Relaxed point defects in PdSe2 (Pbca)

Each is one defect in a periodic cell, named by the atoms that it adds and removes. Nearby atoms may have rearranged, and its site needn't be the most stable one. Unless it was free, the lattice is the bulk crystal's, which may come from another functional.

One Pd vacancy (Pd15Se32, charge -2), relaxed in r2SCAN+rVV10:
47
Lattice="5.7749 -5.8991 -7.6907 5.7749 5.8991 -7.6907 5.7749 -5.8991 7.6907" pbc="T T T"
Se 10.887 -0.692 -10.88
Se 9.328 2.233 -10.848
Se 6.416 2.235 -8.455
Se 12.22 -3.633 -8.378
Se 7.98 -0.736 -8.425
Se 6.391 -3.808 -8.187
Pd 8.627 -2.967 -7.705
Pd 11.549 -0.002 -7.69
Pd 14.422 -2.948 -7.548
Se 9.276 -5.256 -7.077
Se 10.862 -2.254 -6.97
Se 9.304 0.704 -7.038
Se 15.077 -5.205 -6.823
Se 8.014 -8.166 -4.591
Se 13.771 -8.186 -4.594
Se 6.446 -5.215 -4.632
Se 12.177 -5.219 -4.591
Se 8.014 -2.242 -4.562
Se 6.437 0.696 -4.588
Pd 14.461 -5.895 -4.001
Pd 8.656 -5.909 -3.852
Pd 5.783 -2.946 -3.866
Pd 5.762 2.951 -3.91
Pd 11.566 -8.849 -3.786
Pd 11.542 -2.954 -3.831
Pd 8.673 0.01 -3.842
Pd 2.869 -0.004 -3.7
Se 10.891 -6.595 -3.105
Se 9.311 -3.656 -3.131
Se 5.149 -0.68 -3.104
Se 10.884 -0.684 -3.064
Se 3.556 2.287 -3.106
Se 9.314 2.268 -3.105
Se 2.241 -0.698 -0.873
Se 8.019 -6.607 -0.659
Se 6.456 -3.651 -0.731
Se 8.046 -0.642 -0.631
Pd 2.905 -2.954 -0.149
Pd 11.549 -5.9 -0.005
Pd 8.693 -2.932 -0.007
Pd 5.774 -0.002 -0.005
Se 10.928 -2.088 0.472
Se 9.344 -5.161 0.721
Se 5.101 -2.267 0.678
Se 10.913 -8.137 0.751
Se 7.997 -8.134 3.154
Se 6.44 -5.207 3.184

One Pd vacancy (Pd15Se32, charge -4), relaxed in r2SCAN+rVV10:
47
Lattice="5.7749 -5.8991 -7.6907 5.7749 5.8991 -7.6907 5.7749 -5.8991 7.6907" pbc="T T T"
Se 10.908 -0.703 -10.865
Se 9.339 2.246 -10.812
Se 12.217 -3.65 -8.388
Se 7.963 -0.764 -8.435
Se 6.406 2.249 -8.449
Se 6.391 -3.864 -8.189
Pd 8.615 -2.99 -7.698
Pd 11.544 -0.002 -7.693
Pd 14.363 -2.939 -7.405
Se 9.252 -5.279 -7.089
Se 9.294 0.714 -7.09
Se 10.845 -2.252 -6.98
Se 15.023 -5.227 -6.712
Se 13.74 -8.16 -4.551
Se 8.044 -8.143 -4.601
Se 6.449 -5.218 -4.618
Se 8.02 -2.244 -4.588
Se 6.451 0.7 -4.647
Se 12.172 -5.231 -4.548
Pd 14.469 -5.886 -3.952
Pd 5.786 2.952 -3.955
Pd 5.782 -2.943 -3.888
Pd 8.683 0.007 -3.893
Pd 8.655 -5.907 -3.807
Pd 11.552 -2.955 -3.807
Pd 11.547 -8.854 -3.739
Pd 2.867 -0.014 -3.738
Se 9.315 -3.654 -3.109
Se 5.164 -0.667 -3.137
Se 10.886 -0.68 -3.072
Se 9.289 2.244 -3.097
Se 3.592 2.262 -3.144
Se 10.883 -6.601 -3.043
Se 2.289 -0.675 -0.99
Se 6.468 -3.651 -0.721
Se 8.019 -6.619 -0.618
Se 8.07 -0.617 -0.624
Pd 2.955 -2.962 -0.298
Pd 11.541 -5.901 -0.002
Pd 8.699 -2.908 -0.015
Pd 5.774 0 -0.004
Se 10.924 -2.033 0.471
Se 10.912 -8.155 0.748
Se 9.345 -5.135 0.727
Se 5.099 -2.247 0.685
Se 7.994 -8.144 3.12
Se 6.427 -5.198 3.175

One Se vacancy (Pd16Se31, charge -2), loosely relaxed in r2SCAN+rVV10:
47
Lattice="5.7749 -5.8991 -7.6907 5.7749 5.8991 -7.6907 5.7749 -5.8991 7.6907" pbc="T T T"
Pd 11.561 -2.909 -11.464
Se 11.154 -0.425 -11.295
Se 9.254 2.23 -10.723
Se 12.171 -3.67 -8.483
Se 8.013 -0.732 -8.468
Se 6.446 -3.682 -8.365
Se 6.45 2.228 -8.433
Pd 11.53 -0.037 -7.868
Pd 14.434 -2.975 -7.814
Pd 8.682 -2.977 -7.684
Pd 8.682 2.914 -7.697
Se 15.087 -5.205 -6.968
Se 10.925 -2.254 -7.024
Se 9.332 0.652 -7.014
Se 9.322 -5.225 -6.883
Se 13.817 -8.153 -4.648
Se 12.188 -5.166 -4.578
Se 6.388 0.729 -4.55
Se 7.95 -8.05 -4.477
Se 7.907 -2.308 -4.415
Pd 14.513 -5.837 -4.037
Pd 11.541 -2.938 -3.786
Pd 2.881 0.044 -3.807
Pd 8.606 -0.009 -3.837
Pd 5.76 -2.999 -3.471
Pd 8.555 -5.983 -3.365
Se 9.332 2.261 -3.165
Se 10.965 -6.596 -3.133
Se 5.089 -0.661 -3.108
Se 10.87 -0.669 -3.137
Se 3.517 2.339 -3.103
Se 9.298 -3.623 -3.014
Se 8.001 -6.605 -0.891
Se 6.433 -3.678 -0.883
Se 8.017 -0.685 -0.758
Se 2.244 -0.706 -0.665
Pd 8.686 -2.983 -0.159
Pd 11.549 -5.94 -0.049
Pd 5.774 -0.032 -0.027
Pd 11.541 -0.036 0.004
Se 10.869 -8.172 0.717
Se 9.306 -5.235 0.667
Se 5.157 -2.306 0.655
Se 10.879 -2.296 0.691
Se 6.433 -5.193 3.12
Se 8.014 -8.133 3.191
Pd 5.801 -2.92 3.804

One Se vacancy (Pd16Se31, charge -4), loosely relaxed in r2SCAN+rVV10:
47
Lattice="5.7749 -5.8991 -7.6907 5.7749 5.8991 -7.6907 5.7749 -5.8991 7.6907" pbc="T T T"
Pd 11.553 -0.006 -15.319
Se 9.281 2.107 -10.77
Se 12.224 -3.654 -8.455
Se 8.006 -0.685 -8.465
Se 6.421 -3.664 -8.376
Se 6.435 2.25 -8.446
Pd 8.665 -2.95 -7.707
Pd 5.785 0.008 -7.686
Se 10.909 -2.241 -7.025
Se 9.326 0.691 -6.998
Se 9.323 -5.217 -6.944
Se 15.095 -5.212 -6.885
Se 13.839 -8.153 -4.682
Se 8.035 -7.996 -4.63
Se 12.141 -5.211 -4.586
Se 6.421 0.708 -4.562
Se 7.919 -2.405 -4.538
Pd 14.652 -5.778 -4.393
Pd 8.631 -0.094 -3.98
Pd 5.836 3.05 -4.004
Se 5.808 -5.831 -3.849
Pd 11.519 -2.991 -3.789
Pd 5.704 -3.069 -3.714
Pd 2.921 0.067 -3.733
Pd 8.449 -6.011 -3.312
Se 9.318 2.208 -3.332
Se 10.862 -0.698 -3.158
Se 3.631 2.38 -3.181
Se 10.951 -6.601 -3.114
Se 5.134 -0.73 -3.126
Se 9.263 -3.646 -3.015
Se 8.016 -6.585 -0.809
Se 6.441 -3.634 -0.774
Se 2.224 -0.698 -0.712
Se 8.021 -0.691 -0.746
Pd 5.782 -5.892 -0.056
Pd 8.666 -8.848 -0.004
Pd 2.893 -2.953 -0.015
Pd 8.666 -2.949 0.014
Pd 5.774 -0.007 -0.02
Se 10.888 -8.144 0.741
Se 9.317 -5.214 0.747
Se 5.118 -2.249 0.745
Se 10.897 -2.264 0.786
Se 6.469 -5.212 3.145
Se 8.001 -8.121 3.288
Pd 5.801 -2.915 3.761

One Se vacancy (Pd16Se31, charge -3, atomic moments summing to 0.8 μB), loosely relaxed in r2SCAN+rVV10:
47
Lattice="5.7749 -5.8991 -7.6907 5.7749 5.8991 -7.6907 5.7749 -5.8991 7.6907" pbc="T T T"
Pd 11.572 -2.932 -11.48
Se 11.152 -0.475 -11.29
Se 9.283 2.183 -10.755
Se 12.151 -3.661 -8.504
Se 8.003 -0.716 -8.464
Se 6.431 -3.674 -8.353
Se 6.447 2.239 -8.433
Pd 11.519 -0.022 -7.868
Pd 14.414 -2.965 -7.836
Pd 8.664 -2.962 -7.683
Pd 8.672 2.927 -7.676
Se 15.066 -5.199 -6.981
Se 10.915 -2.245 -7.033
Se 9.326 0.663 -7.006
Se 9.319 -5.205 -6.884
Se 13.831 -8.174 -4.65
Se 12.211 -5.178 -4.586
Se 7.951 -8.046 -4.474
Se 7.955 -2.325 -4.451
Se 6.393 0.699 -4.539
Pd 14.527 -5.875 -4.055
Pd 11.556 -2.958 -3.796
Pd 2.878 0.05 -3.802
Pd 8.623 -0.017 -3.85
Pd 8.551 -5.978 -3.355
Pd 5.819 -2.987 -3.408
Se 10.975 -6.598 -3.146
Se 10.875 -0.683 -3.146
Se 5.072 -0.638 -3.06
Se 3.532 2.321 -3.097
Se 9.326 -3.625 -3.002
Se 7.985 -6.589 -0.904
Se 6.416 -3.657 -0.875
Se 8.003 -0.678 -0.776
Se 2.234 -0.698 -0.647
Pd 8.667 -2.97 -0.153
Pd 11.541 -5.927 -0.04
Pd 5.762 -0.027 -0.035
Pd 11.533 -0.029 0.019
Se 10.838 -8.159 0.71
Se 9.296 -5.223 0.669
Se 5.149 -2.291 0.691
Se 10.867 -2.29 0.69
Se 6.432 -5.207 3.104
Se 8.031 -8.138 3.199
Pd 5.815 -2.924 3.796
Se 3.571 -3.642 4.511

One interstitial Pd atom (Pd17Se32, charge +2), relaxed in r2SCAN+rVV10:
49
Lattice="5.7749 -5.8991 -7.6907 5.7749 5.8991 -7.6907 5.7749 -5.8991 7.6907" pbc="T T T"
Se 13.775 -2.279 -12.212
Pd 8.676 -0.055 -11.5
Se 9.3 2.211 -10.743
Se 10.842 -0.804 -10.647
Se 12.197 -3.661 -8.473
Se 8.005 -0.639 -8.508
Se 6.44 2.319 -8.436
Pd 8.713 -2.938 -7.949
Pd 14.416 -2.939 -7.82
Pd 11.545 -0.01 -7.733
Se 9.304 -5.174 -7.051
Se 15.121 -5.173 -7.05
Se 10.884 -2.275 -7.04
Se 9.3 0.659 -6.982
Pd 6.665 -3.621 -6.144
Se 13.829 -8.198 -4.615
Se 12.242 -5.248 -4.614
Se 6.442 0.633 -4.532
Se 8.04 -2.342 -4.413
Se 6.475 -5.3 -4.323
Pd 11.606 -3.008 -3.847
Pd 8.689 -0.043 -3.824
Pd 5.779 2.878 -3.752
Pd 8.713 -5.974 -3.694
Pd 5.823 -3.028 -3.555
Se 10.979 -6.646 -3.151
Se 10.949 -0.73 -3.173
Se 9.359 2.217 -3.165
Se 5.121 -0.711 -3.069
Se 3.513 2.2 -3.124
Se 9.424 -3.709 -3.013
Se 12.195 -9.545 -0.917
Se 8.005 -6.557 -0.786
Se 2.25 -0.716 -0.751
Se 6.412 -3.621 -0.72
Se 8.015 -0.688 -0.741
Pd 11.533 -5.836 -0.13
Pd 11.547 -0.002 -0.129
Pd 2.902 -2.956 0.012
Pd 8.664 -2.936 -0.018
Pd 5.765 -0.009 -0.036
Se 10.794 -8.021 0.585
Se 9.31 -5.195 0.682
Se 5.126 -2.255 0.747
Se 10.903 -2.228 0.709
Se 6.454 -5.264 3.043
Se 8.067 -8.228 3.11
Pd 8.674 -5.962 3.825
Pd 5.808 -2.995 3.769

One interstitial Pd atom (Pd17Se32, charge -2), loosely relaxed in r2SCAN+rVV10:
49
Lattice="5.7749 -5.8991 -7.6907 5.7749 5.8991 -7.6907 5.7749 -5.8991 7.6907" pbc="T T T"
Se 13.796 -2.339 -12.32
Pd 8.7 -0.093 -11.376
Se 10.966 -0.782 -10.77
Se 9.353 2.186 -10.727
Se 12.337 -3.696 -8.716
Se 7.955 -0.593 -8.552
Pd 8.59 -2.838 -7.912
Se 9.385 -5.056 -7.12
Se 15.103 -5.219 -6.972
Se 9.194 0.829 -7.032
Se 10.424 -1.844 -6.661
Pd 12.051 -3.552 -6.197
Se 12.297 -5.36 -4.58
Se 6.422 -5.269 -4.579
Se 6.424 0.597 -4.596
Se 13.767 -8.185 -4.518
Se 8.014 -2.361 -4.529
Se 13.776 -2.351 -4.499
Pd 5.789 2.859 -3.868
Pd 8.625 -6.006 -3.817
Pd 5.791 -3.033 -3.787
Pd 2.861 -0.087 -3.759
Pd 8.64 -0.087 -3.819
Pd 11.555 -8.947 -3.7
Pd 11.596 -3.109 -3.595
Se 9.288 -3.769 -3.066
Se 5.124 -0.763 -3.104
Se 3.564 2.193 -3.118
Se 9.297 2.179 -3.137
Se 10.87 -0.753 -3.047
Se 10.776 -6.723 -2.933
Se 12.128 -9.533 -0.829
Se 12.145 -3.59 -0.836
Se 8.048 -0.712 -0.751
Se 2.248 -0.583 -0.824
Se 6.434 -3.587 -0.71
Se 7.87 -6.639 -0.647
Pd 11.465 -5.884 -0.185
Pd 2.853 -2.868 -0.204
Pd 5.789 0.008 -0.222
Pd 8.694 -8.875 -0.014
Pd 8.656 -2.939 0.046
Pd 5.67 -5.769 0.052
Se 10.916 -8.127 0.704
Se 9.275 -5.222 0.697
Se 5.077 -2.17 0.658
Se 10.913 -2.248 0.717
Se 6.407 -5.284 3.184
Pd 5.768 -5.888 7.631

One interstitial Pd atom (Pd17Se32, charge -4), loosely relaxed in r2SCAN+rVV10:
49
Lattice="5.7749 -5.8991 -7.6907 5.7749 5.8991 -7.6907 5.7749 -5.8991 7.6907" pbc="T T T"
Pd 11.573 -3.044 -11.332
Se 9.272 2.13 -10.717
Se 10.728 -0.848 -10.528
Se 6.632 -3.693 -8.637
Se 12.172 -3.619 -8.572
Se 7.907 -0.722 -8.25
Se 6.491 2.315 -8.333
Pd 11.533 0.007 -7.968
Pd 8.74 -2.94 -7.568
Pd 5.728 0.163 -7.496
Se 15.205 -5.03 -7.171
Se 11.022 -2.213 -6.973
Se 9.375 0.701 -6.97
Se 9.406 -5.219 -6.94
Pd 6.246 -3.512 -6.134
Se 13.806 -8.217 -4.616
Se 6.535 -5.349 -4.58
Se 12.213 -5.274 -4.612
Se 7.987 -8.14 -4.518
Se 13.814 -2.354 -4.514
Se 8.008 -2.313 -4.544
Se 6.419 0.654 -4.505
Pd 11.568 -3.025 -3.88
Pd 14.404 -5.996 -3.805
Pd 2.892 -0.081 -3.831
Pd 8.652 -0.066 -3.756
Pd 8.708 -5.968 -3.66
Pd 5.858 -3.122 -3.513
Se 11.001 -6.664 -3.07
Se 9.385 -3.686 -3.074
Se 10.941 -0.761 -3.145
Se 3.528 2.179 -3.131
Se 9.348 2.221 -3.095
Se 5.11 -0.735 -3.048
Se 8.04 -6.459 -0.972
Se 6.436 -3.58 -0.915
Se 8.085 -0.575 -0.9
Se 2.341 -0.708 -0.731
Pd 8.737 -8.758 -0.478
Pd 8.722 -2.855 -0.291
Pd 5.837 0.023 -0.109
Pd 2.941 -2.919 0.097
Se 9.207 -5.03 0.664
Se 5.225 -2.236 0.693
Se 10.877 -2.144 0.697
Se 10.39 -7.723 1.027
Se 6.449 -5.275 3.068
Pd 5.798 -3.02 3.829
Pd 5.857 -5.889 7.544

One interstitial Se atom (Pd16Se33, charge -2), loosely relaxed in r2SCAN+rVV10:
49
Lattice="5.7749 -5.8991 -7.6907 5.7749 5.8991 -7.6907 5.7749 -5.8991 7.6907" pbc="T T T"
Pd 8.712 -0.03 -11.129
Se 11.018 -0.711 -10.812
Se 12.257 -3.54 -8.789
Se 6.35 -3.629 -8.332
Se 6.277 2.285 -8.283
Se 7.924 -0.703 -8.224
Pd 8.591 2.997 -7.899
Pd 17.23 -5.862 -7.61
Pd 8.608 -2.971 -7.614
Pd 5.718 0.028 -7.435
Se 10.894 -2.207 -7.175
Se 9.304 -5.286 -7.111
Se 14.967 -5.171 -6.961
Se 9.313 0.799 -7.003
Se 11.8 -5.134 -5.762
Pd 11.426 -2.796 -4.739
Se 7.994 -2.312 -4.653
Se 6.416 0.665 -4.661
Se 8.068 -8.144 -4.639
Se 6.474 -5.195 -4.585
Se 13.758 -8.035 -4.475
Pd 8.679 -0.038 -4.036
Pd 5.834 2.93 -3.915
Pd 11.577 -8.873 -3.781
Pd 8.674 -5.922 -3.787
Pd 2.904 -0.023 -3.841
Pd 5.873 -3.001 -3.632
Se 10.919 -0.791 -3.435
Se 12.277 -5.07 -3.289
Se 9.392 -3.645 -3.244
Se 9.324 2.172 -3.235
Se 3.567 2.263 -3.179
Se 5.153 -0.672 -3.092
Se 3.612 -3.588 -2.929
Se 10.758 -6.827 -2.73
Se 2.035 -0.672 -0.958
Se 8.105 -0.66 -0.874
Se 7.981 -6.53 -0.761
Se 6.442 -3.569 -0.844
Pd 5.708 0.045 -0.52
Pd 5.722 -5.829 -0.16
Pd 8.616 -8.796 -0.061
Pd 8.626 -2.885 0.021
Se 5.043 -2.15 0.495
Se 10.8 -8.176 0.849
Se 9.205 -5.149 0.779
Se 10.816 -2.176 0.903
Se 8.124 -8.224 3.102
Se 6.49 -5.155 3.052

One interstitial Se atom (Pd16Se33, charge -4, atomic moments summing to 1.6 μB), loosely relaxed in r2SCAN+rVV10:
49
Lattice="5.7749 -5.8991 -7.6907 5.7749 5.8991 -7.6907 5.7749 -5.8991 7.6907" pbc="T T T"
Pd 11.542 -0.03 -15.128
Pd 11.554 -2.879 -11.575
Pd 8.757 0.085 -11.258
Se 11.049 -0.614 -10.761
Se 12.22 -3.561 -8.799
Se 7.908 -0.812 -8.29
Se 6.281 2.217 -8.288
Se 6.463 -3.721 -8.245
Pd 8.602 2.892 -7.951
Pd 14.438 -3.003 -7.858
Pd 11.496 -0.067 -7.934
Pd 8.674 -3.007 -7.473
Pd 5.735 -0.041 -7.432
Se 10.995 -2.298 -7.081
Se 9.335 0.701 -7.11
Se 9.408 -5.33 -7.013
Se 14.99 -5.239 -6.985
Se 11.821 -5.311 -5.923
Se 8.021 -8.102 -4.651
Se 6.467 -5.175 -4.693
Se 8.059 -2.213 -4.679
Se 6.388 0.789 -4.748
Se 13.728 -7.958 -4.564
Pd 5.796 -2.883 -4.02
Pd 8.614 0.092 -4.044
Pd 11.526 -8.8 -3.9
Pd 8.663 -5.853 -3.862
Pd 11.533 -2.737 -3.528
Se 12.277 -5.046 -3.446
Se 5.138 -0.628 -3.208
Se 10.818 -0.452 -3.158
Se 9.314 2.272 -3.188
Se 3.492 2.368 -3.176
Se 9.267 -3.597 -3.09
Se 3.631 -3.493 -3.091
Se 10.654 -6.834 -2.734
Se 6.46 -3.695 -0.875
Se 2.053 -0.735 -0.938
Se 8.193 -0.747 -0.925
Se 8.015 -6.608 -0.752
Pd 5.74 -0.052 -0.701
Pd 8.651 -2.971 0.018
Se 5.064 -2.262 0.382
Se 10.796 -8.24 0.824
Se 9.224 -5.224 0.817
Se 10.821 -2.273 0.94
Se 6.427 -5.109 3.013
Se 7.944 -8.082 3.186
Pd 8.64 -5.798 3.829

Pd in place of one Se atom (Pd17Se31, charge -2), loosely relaxed in r2SCAN+rVV10:
48
Lattice="5.7749 -5.8991 -7.6907 5.7749 5.8991 -7.6907 5.7749 -5.8991 7.6907" pbc="T T T"
Se 11.056 -0.525 -11.249
Se 8.042 -0.66 -8.46
Se 6.454 2.266 -8.516
Se 6.437 -3.604 -8.447
Se 12.072 -3.663 -8.338
Pd 14.375 -2.938 -7.779
Pd 11.502 0.044 -7.669
Pd 8.594 -2.882 -7.565
Pd 8.629 2.977 -7.632
Pd 11.468 -5.856 -7.299
Se 15.084 -5.171 -6.995
Se 10.867 -2.194 -6.92
Se 9.262 0.72 -6.926
Se 8.986 -5.121 -6.593
Pd 6.819 -5.454 -5.225
Se 13.802 -8.232 -4.631
Se 12.161 -5.203 -4.594
Se 8.111 -2.283 -4.562
Se 13.743 -2.252 -4.528
Se 6.463 0.68 -4.542
Se 8.057 -8.078 -4.439
Pd 5.849 -3.013 -4.151
Pd 14.478 -5.926 -4.114
Pd 5.841 2.948 -3.872
Pd 11.597 -8.869 -3.774
Pd 2.928 -0.02 -3.796
Pd 8.68 -0.022 -3.778
Pd 11.572 -2.991 -3.63
Pd 8.725 -5.945 -3.461
Se 3.658 -3.734 -3.333
Se 5.17 -0.81 -3.196
Se 3.61 2.276 -3.135
Se 11.044 -6.614 -3.013
Se 10.908 -0.686 -2.999
Se 9.348 2.224 -3.035
Se 9.273 -3.623 -2.925
Se 7.898 -6.579 -0.822
Se 6.323 -3.586 -0.711
Se 2.287 -0.633 -0.652
Se 7.856 -0.648 -0.637
Pd 11.514 -5.902 -0.151
Pd 8.642 -2.933 -0.168
Pd 11.514 0.019 -0.115
Se 9.288 -5.202 0.604
Se 10.868 -2.271 0.601
Se 10.835 -8.129 0.65
Se 5.059 -2.27 0.867
Se 6.453 -5.24 3.207

Pd in place of one Se atom (Pd17Se31, charge -4), loosely relaxed in r2SCAN+rVV10:
48
Lattice="5.7749 -5.8991 -7.6907 5.7749 5.8991 -7.6907 5.7749 -5.8991 7.6907" pbc="T T T"
Se 11.093 -0.513 -11.28
Se 12.125 -3.628 -8.471
Se 8.022 -0.685 -8.466
Se 6.444 2.252 -8.458
Se 6.416 -3.642 -8.367
Pd 14.399 -2.946 -7.789
Pd 11.476 -5.882 -7.673
Pd 17.3 -5.885 -7.663
Pd 8.643 2.965 -7.674
Pd 8.623 -2.895 -7.616
Se 15.066 -5.176 -6.991
Se 10.898 -2.211 -6.983
Se 9.292 0.711 -6.964
Se 9.192 -5.175 -6.778
Pd 6.81 -5.131 -5.109
Se 13.834 -8.17 -4.62
Se 12.205 -5.188 -4.577
Se 8.041 -2.363 -4.63
Se 6.4 0.66 -4.622
Se 8.03 -8.002 -4.467
Pd 14.499 -5.872 -4.032
Pd 8.663 -0.027 -3.976
Pd 5.825 2.97 -3.922
Pd 5.872 -2.957 -3.767
Pd 11.574 -2.948 -3.808
Pd 2.908 0.019 -3.763
Pd 8.72 -5.908 -3.406
Se 3.625 -3.68 -3.202
Se 10.887 -0.687 -3.166
Se 9.35 2.224 -3.177
Se 11.042 -6.625 -3.053
Se 3.606 2.302 -3.107
Se 9.335 -3.592 -2.98
Se 5.144 -0.641 -3.024
Se 7.948 -6.568 -0.856
Se 6.394 -3.618 -0.81
Se 7.962 -0.658 -0.734
Se 2.245 -0.649 -0.687
Pd 8.691 -2.942 -0.176
Pd 5.749 -5.864 -0.044
Pd 11.557 -5.894 -0.032
Se 9.302 -5.191 0.627
Se 10.837 -8.125 0.718
Se 5.103 -2.253 0.703
Se 10.884 -2.266 0.683
Se 6.479 -5.211 3.123
Se 8.036 -8.13 3.151
Pd 5.837 -2.953 3.842

Pd in place of one Se atom (Pd17Se31, charge -5, atomic moments summing to 0.8 μB), loosely relaxed in r2SCAN+rVV10:
48
Lattice="5.7749 -5.8991 -7.6907 5.7749 5.8991 -7.6907 5.7749 -5.8991 7.6907" pbc="T T T"
Se 11.119 -0.505 -11.29
Se 9.376 2.177 -10.827
Se 12.108 -3.607 -8.483
Se 8.014 -0.678 -8.434
Se 6.432 2.257 -8.432
Se 6.416 -3.638 -8.323
Pd 14.386 -2.95 -7.816
Pd 17.282 -5.883 -7.654
Pd 5.775 0.018 -7.682
Pd 8.622 2.977 -7.641
Pd 8.601 -2.874 -7.515
Se 15.042 -5.175 -7.015
Se 10.915 -2.195 -6.967
Se 9.305 0.722 -6.97
Se 9.177 -5.179 -6.718
Pd 6.88 -5.169 -5.146
Se 13.852 -8.169 -4.675
Se 12.211 -5.201 -4.562
Se 8.016 -2.348 -4.604
Se 6.401 0.663 -4.604
Se 8.048 -8.016 -4.492
Pd 14.521 -5.88 -4.056
Pd 8.655 -0.035 -3.953
Pd 5.839 2.97 -3.925
Pd 11.592 -2.961 -3.801
Pd 2.911 0.034 -3.789
Pd 5.857 -2.977 -3.721
Pd 8.735 -5.948 -3.381
Se 10.896 -0.691 -3.167
Se 9.363 2.219 -3.193
Se 3.601 2.316 -3.137
Se 11.094 -6.65 -3.03
Se 9.358 -3.623 -3.003
Se 5.124 -0.631 -3.012
Se 7.953 -6.569 -0.882
Se 6.392 -3.604 -0.856
Se 7.954 -0.645 -0.776
Se 2.245 -0.64 -0.661
Pd 8.699 -2.941 -0.262
Pd 5.752 -5.855 -0.083
Pd 5.669 0.025 -0.045
Se 9.283 -5.172 0.607
Se 10.809 -8.111 0.736
Se 10.848 -2.256 0.711
Se 5.094 -2.23 0.704
Se 6.476 -5.23 3.091
Se 8.068 -8.135 3.167
Pd 5.844 -2.962 3.797

Se in place of one Pd atom (Pd15Se33, charge -2), loosely relaxed in r2SCAN+rVV10:
48
Lattice="5.7749 -5.8991 -7.6907 5.7749 5.8991 -7.6907 5.7749 -5.8991 7.6907" pbc="T T T"
Pd 8.668 -0.012 -11.514
Se 9.29 2.239 -10.76
Se 10.866 -0.76 -10.726
Se 6.543 -3.503 -8.622
Se 12.169 -3.621 -8.445
Se 8.041 -0.688 -8.389
Se 6.402 2.328 -8.338
Pd 8.676 -2.929 -7.612
Pd 14.401 -2.943 -7.646
Se 9.267 -5.221 -6.988
Se 9.315 0.756 -6.966
Se 10.922 -2.251 -6.887
Se 14.946 -5.198 -6.793
Se 6.384 0.673 -4.712
Se 13.781 -8.153 -4.584
Se 12.188 -5.286 -4.56
Se 7.944 -2.325 -4.64
Se 8.023 -8.1 -4.544
Se 6.433 -5.227 -4.38
Pd 8.666 -0.021 -4.167
Pd 11.546 -2.991 -4.022
Pd 5.773 2.934 -3.94
Pd 11.552 -8.88 -3.803
Pd 2.867 -0.049 -3.801
Pd 5.757 -2.965 -3.743
Pd 8.648 -5.907 -3.632
Se 10.855 -0.742 -3.328
Se 3.562 2.221 -3.176
Se 9.299 2.166 -3.23
Se 9.362 -3.618 -3.134
Se 5.163 -0.668 -3.137
Se 10.917 -6.612 -3.016
Se 2.354 -0.65 -0.959
Se 7.969 -6.601 -0.738
Se 6.403 -3.636 -0.71
Se 8.032 -0.656 -0.718
Pd 2.913 -2.897 -0.066
Se 11.529 -11.728 -0.049
Pd 11.558 -5.874 -0.05
Pd 8.619 -2.938 0.016
Pd 5.744 0.031 -0.041
Pd 5.775 -5.878 0.09
Se 10.929 -8.183 0.605
Se 9.313 -5.206 0.645
Se 5.132 -2.199 0.749
Se 10.812 -2.29 0.859
Se 8.048 -8.187 3.064
Se 6.471 -5.208 3.061

Se in place of one Pd atom (Pd15Se33, charge -4), relaxed in r2SCAN+rVV10:
48
Lattice="5.7749 -5.8991 -7.6907 5.7749 5.8991 -7.6907 5.7749 -5.8991 7.6907" pbc="T T T"
Se 10.864 -0.714 -10.844
Se 9.271 2.255 -10.757
Se 6.516 -3.569 -8.59
Se 12.211 -3.663 -8.428
Se 8.025 -0.682 -8.428
Se 6.382 2.307 -8.334
Pd 8.716 -2.95 -7.766
Pd 11.55 -5.896 -7.691
Pd 14.416 -2.957 -7.564
Se 9.262 -5.23 -7.039
Se 10.909 -2.246 -6.969
Se 9.33 0.72 -6.987
Se 15.017 -5.2 -6.679
Se 6.399 0.675 -4.69
Se 13.766 -8.16 -4.556
Se 12.144 -5.262 -4.623
Se 7.95 -2.323 -4.616
Se 8.029 -8.072 -4.504
Se 6.484 -5.123 -4.422
Pd 8.678 -0.017 -4.136
Pd 14.437 -5.852 -3.953
Pd 11.565 -2.985 -4.015
Pd 5.772 2.945 -3.962
Pd 11.556 -8.842 -3.741
Pd 5.762 -2.909 -3.683
Pd 2.893 -0.048 -3.735
Pd 8.653 -5.875 -3.574
Se 10.844 -0.769 -3.278
Se 9.299 2.176 -3.2
Se 9.377 -3.572 -3.081
Se 5.186 -0.632 -3.067
Se 3.566 2.261 -3.129
Se 10.927 -6.573 -3.009
Se 2.31 -0.695 -1.012
Se 7.995 -6.618 -0.713
Se 6.41 -3.642 -0.738
Se 8.061 -0.658 -0.658
Pd 2.913 -2.939 -0.122
Pd 5.775 -5.894 -0.008
Pd 11.548 -5.897 -0.004
Se 11.548 -0.003 0
Pd 8.608 -2.945 0.052
Se 10.946 -8.204 0.649
Se 9.295 -5.212 0.721
Se 5.119 -2.229 0.738
Se 10.8 -2.331 0.896
Se 8.057 -8.151 3.062
Se 6.469 -5.182 3.145
